Relaxed structures: SrAl2Te4

Films of SrAl2Te4 were cut with (100) or (101) faces. Each has the bulk's composition, and bare surfaces. Indices refer to the conventional cell of the ordered crystal (P4/nbm). The in-plane lattice was held at the bulk's, and all atoms relaxed.

The (100) surface of SrAl2Te4 (P4/nbm), 12.3 Å film, relaxed in HSE06 (VASP):
21
Lattice="8.3444 0 0 0 6.7163 0 0 0 24.0832" pbc="T T F"
Te 5.68 1.676 6.364
Te 2.664 5.041 6.364
Al 4.172 0 7.685
Al 4.172 3.358 7.73
Sr 0 0 8.059
Te 2.755 1.655 9.189
Te 5.589 5.062 9.189
Te 6.885 1.678 10.637
Te 1.459 5.038 10.637
Al 0 0 12.042
Sr 4.172 0 12.042
Al 0 3.358 12.042
Te 1.459 1.678 13.446
Te 6.885 5.038 13.446
Te 5.589 1.655 14.894
Te 2.755 5.062 14.894
Sr 0 0 16.024
Al 4.172 0 16.398
Al 4.172 3.358 16.354
Te 2.664 1.676 17.719
Te 5.68 5.041 17.719

The (100) surface of SrAl2Te4 (P4/nbm), 12.3 Å film, relaxed in PBEsol (GPAW):
21
Lattice="8.1835 0 0 0 6.6573 0 0 0 24.0832" pbc="T T F"
Te 5.591 1.659 6.443
Te 2.593 4.998 6.443
Al 4.092 0 7.805
Al 4.092 3.329 7.835
Sr 0 0 8.102
Te 2.659 1.653 9.313
Te 5.525 5.005 9.313
Te 6.713 1.672 10.617
Te 1.47 4.986 10.617
Al 0 0 12.042
Sr 4.092 0 12.042
Al 0 3.329 12.042
Te 1.47 1.672 13.466
Te 6.713 4.986 13.466
Te 5.525 1.653 14.771
Te 2.659 5.005 14.771
Sr 0 0 15.981
Al 4.092 3.329 16.248
Al 4.092 0 16.278
Te 2.593 1.659 17.64
Te 5.591 4.998 17.64

The (100) surface of SrAl2Te4 (P4/nbm), 12.3 Å film, relaxed in r2SCAN (VASP):
21
Lattice="8.3862 0 0 0 6.7386 0 0 0 24.0832" pbc="T T F"
Te 5.711 1.68 6.349
Te 2.675 5.058 6.349
Al 4.193 0 7.669
Al 4.193 3.369 7.71
Sr 0 0 8.054
Te 2.773 1.664 9.172
Te 5.613 5.075 9.172
Te 6.922 1.686 10.639
Te 1.464 5.053 10.639
Al 0 0 12.042
Sr 4.193 0 12.042
Al 0 3.369 12.042
Te 1.464 1.686 13.444
Te 6.922 5.053 13.444
Te 5.613 1.664 14.911
Te 2.773 5.075 14.911
Sr 0 0 16.03
Al 4.193 0 16.415
Al 4.193 3.369 16.373
Te 2.675 1.68 17.734
Te 5.711 5.058 17.734

The (101) surface of SrAl2Te4 (P4/nbm), 7.7 Å film, relaxed in HSE06 (VASP):
21
Lattice="8.3444 0 0 0 10.7116 0 0 0 18.9195" pbc="T T F"
Te 7.197 3.415 5.93
Te 2.732 8.497 6.344
Sr 0.24 6.212 7.102
Al 7.807 1.424 7.221
Te 2.958 4.158 7.208
Al 3.885 6.52 7.228
Te 6.845 9.697 7.257
Te 1.384 1.146 8.966
Te 5.725 6.511 9.059
Al 4.289 4.324 9.46
Sr 4.09 9.679 9.46
Al 8.306 9.679 9.46
Te 5.725 2.136 9.861
Te 1.384 7.501 9.953
Al 3.885 2.128 11.692
Te 2.958 4.489 11.712
Al 7.807 7.223 11.699
Te 6.845 9.662 11.663
Sr 0.24 2.435 11.817
Te 2.732 0.15 12.575
Te 7.197 5.232 12.99

The (101) surface of SrAl2Te4 (P4/nbm), 7.7 Å film, relaxed in PBEsol (GPAW):
21
Lattice="8.1835 0 0 0 10.5494 0 0 0 18.9195" pbc="T T F"
Te 6.975 3.46 6.013
Te 2.687 8.491 6.403
Sr 0.212 6.229 7.11
Te 2.858 4.12 7.203
Al 7.587 1.466 7.327
Al 3.814 6.482 7.281
Te 6.731 9.515 7.271
Te 1.443 1.19 8.961
Te 5.666 6.442 9.145
Al 4.194 4.258 9.46
Al 0.05 9.533 9.46
Sr 4.039 9.533 9.46
Te 5.666 2.074 9.775
Te 1.443 7.326 9.959
Al 3.814 2.035 11.638
Al 7.587 7.051 11.592
Te 6.731 9.551 11.648
Te 2.858 4.397 11.716
Sr 0.212 2.288 11.809
Te 2.687 0.025 12.516
Te 6.975 5.056 12.906

The (101) surface of SrAl2Te4 (P4/nbm), 7.7 Å film, relaxed in r2SCAN (VASP):
21
Lattice="8.3862 0 0 0 10.758 0 0 0 18.9195" pbc="T T F"
Te 7.237 3.421 5.941
Te 2.756 8.512 6.316
Sr 0.237 6.246 7.096
Al 7.867 1.414 7.2
Te 2.954 4.173 7.207
Al 3.906 6.53 7.203
Te 6.882 9.739 7.246
Te 1.393 1.138 8.961
Te 5.739 6.532 9.046
Al 4.301 4.342 9.46
Sr 4.111 9.721 9.46
Al 8.344 9.721 9.46
Te 5.739 2.153 9.873
Te 1.393 7.547 9.958
Al 3.906 2.155 11.717
Te 2.954 4.512 11.713
Al 7.867 7.27 11.719
Te 6.882 9.703 11.673
Sr 0.237 2.439 11.823
Te 2.756 0.173 12.604
Te 7.237 5.264 12.979
